Relaxed crystal structures

NaSrBiO3 (P31), relaxed in r2SCAN+rVV10:
{"group": "P3_1", "cell": {"a": 6.115, "c": 8.87}, "sites": [["Bi", "3a", 0.2318, 0.1329, 0.042], ["Sr", "3a", 0.559, 0.7914, 0.0152], ["Na", "3a", 0.8865, 0.4558, 0.0228], ["O", "3a", 0.5191, 0.1121, 0.1722], ["O", "3a", 0.2323, 0.4395, 0.1774], ["O", "3a", 0.9295, 0.8146, 0.1605]]}

NaCaBiO3 (P31), relaxed in r2SCAN+rVV10:
{"group": "P3_1", "cell": {"a": 5.939, "c": 8.466}, "sites": [["Bi", "3a", 0.2325, 0.1287, 0.037], ["Ca", "3a", 0.5554, 0.7844, 0.018], ["Na", "3a", 0.8866, 0.4428, 0.0232], ["O", "3a", 0.5287, 0.0893, 0.1838], ["O", "3a", 0.2387, 0.4528, 0.1795], ["O", "3a", 0.9089, 0.8022, 0.1795]]}

NaSrBiO3 (Cc), relaxed in r2SCAN+rVV10:
{"group": "Cc", "cell": {"a": 6.023, "b": 10.914, "c": 6.145, "beta": 107.3}, "sites": [["Bi", "4a", 0.017, 0.0894, 0.052], ["Sr", "4a", 0.0209, 0.4114, 0.0166], ["Na", "4a", 0.0231, 0.7604, 0.0345], ["O", "4a", 0.7652, 0.091, 0.2496], ["O", "4a", 0.2348, 0.2315, 0.2487], ["O", "4a", 0.2423, 0.9468, 0.2385]]}

Na2SrBi2O5 (P1), relaxed in r2SCAN+rVV10:
{"group": "P1", "cell": {"a": 6.137, "b": 6.041, "c": 5.058, "alpha": 65.41, "beta": 66.82, "gamma": 78.98}, "sites": [["Bi", "1a", 0.018, 0.054, 0.009], ["Bi", "1a", 0.7737, 0.4966, 0.4149], ["Sr", "1a", 0.3951, 0.2565, 0.216], ["Na", "1a", 0.1787, 0.6587, 0.616], ["Na", "1a", 0.6212, 0.8762, 0.7856], ["O", "1a", 0.0111, 0.0549, 0.4265], ["O", "1a", 0.3591, 0.2299, 0.7498], ["O", "1a", 0.7792, 0.4742, 0.8418], ["O", "1a", 0.1321, 0.6509, 0.1508], ["O", "1a", 0.5914, 0.8433, 0.3305]]}

Na2CaBi2O5 (P1), relaxed in r2SCAN+rVV10:
{"group": "P1", "cell": {"a": 6.011, "b": 5.919, "c": 4.946, "alpha": 65.28, "beta": 66.07, "gamma": 78.93}, "sites": [["Bi", "1a", 0.018, 0.054, 0.009], ["Bi", "1a", 0.7667, 0.4909, 0.4181], ["Ca", "1a", 0.3901, 0.2618, 0.2112], ["Na", "1a", 0.1833, 0.6623, 0.6162], ["Na", "1a", 0.6047, 0.8737, 0.7999], ["O", "1a", 0.0184, 0.0661, 0.4318], ["O", "1a", 0.3775, 0.2553, 0.7284], ["O", "1a", 0.7624, 0.4653, 0.8646], ["O", "1a", 0.154, 0.65, 0.1472], ["O", "1a", 0.6017, 0.8686, 0.3156]]}

Na2BaBi2O5 (P1), relaxed in r2SCAN+rVV10:
{"group": "P1", "cell": {"a": 6.244, "b": 6.201, "c": 5.177, "alpha": 66, "beta": 67.31, "gamma": 79.12}, "sites": [["Bi", "1a", 0.018, 0.054, 0.009], ["Bi", "1a", 0.7845, 0.5052, 0.4069], ["Ba", "1a", 0.4092, 0.2601, 0.2105], ["Na", "1a", 0.1764, 0.6716, 0.6074], ["Na", "1a", 0.6314, 0.8748, 0.7745], ["O", "1a", 0.0063, 0.0542, 0.4169], ["O", "1a", 0.3517, 0.1981, 0.7682], ["O", "1a", 0.8044, 0.4932, 0.8074], ["O", "1a", 0.1211, 0.6663, 0.1372], ["O", "1a", 0.5801, 0.8208, 0.3427]]}

Na2SrBi2O5 (P1), relaxed in r2SCAN+rVV10:
{"group": "P1", "cell": {"a": 6.061, "b": 6.484, "c": 4.951, "alpha": 67.62, "beta": 65.94, "gamma": 87.38}, "sites": [["Bi", "1a", 0.018, 0.054, 0.009], ["Bi", "1a", 0.7646, 0.4702, 0.4279], ["Na", "1a", 0.3969, 0.2278, 0.2196], ["Na", "1a", 0.1544, 0.6764, 0.6122], ["Sr", "1a", 0.5773, 0.8363, 0.8226], ["O", "1a", 0.0099, 0.0332, 0.4472], ["O", "1a", 0.3923, 0.2028, 0.7309], ["O", "1a", 0.7534, 0.478, 0.8567], ["O", "1a", 0.125, 0.7205, 0.0978], ["O", "1a", 0.5805, 0.7601, 0.3549]]}

Na2SrBi2O5 (C2), relaxed in r2SCAN+rVV10:
{"group": "C2", "cell": {"a": 11.682, "b": 3.626, "c": 8.554, "beta": 120.05}, "sites": [["Sr", "2b", 0, 0, 0.5], ["Bi", "4c", 0.1744, 0.1137, 0.2687], ["Na", "4c", 0.1161, 0.5494, 0.9023], ["O", "2a", 0, 0.1176, 0], ["O", "4c", 0.2836, 0.4953, 0.2036], ["O", "4c", 0.0843, 0.4937, 0.3785]]}

NaBiO2 (P42mc), relaxed in r2SCAN+rVV10:
{"group": "P4_2mc", "cell": {"a": 7.005, "c": 4.913}, "sites": [["Bi", "4d", 0.2685, 0, 0], ["Na", "4e", 0.2597, 0.5, -0.0137], ["O", "4d", 0.2687, 0, 0.4349], ["O", "4e", 0.2208, 0.5, 0.4886]]}
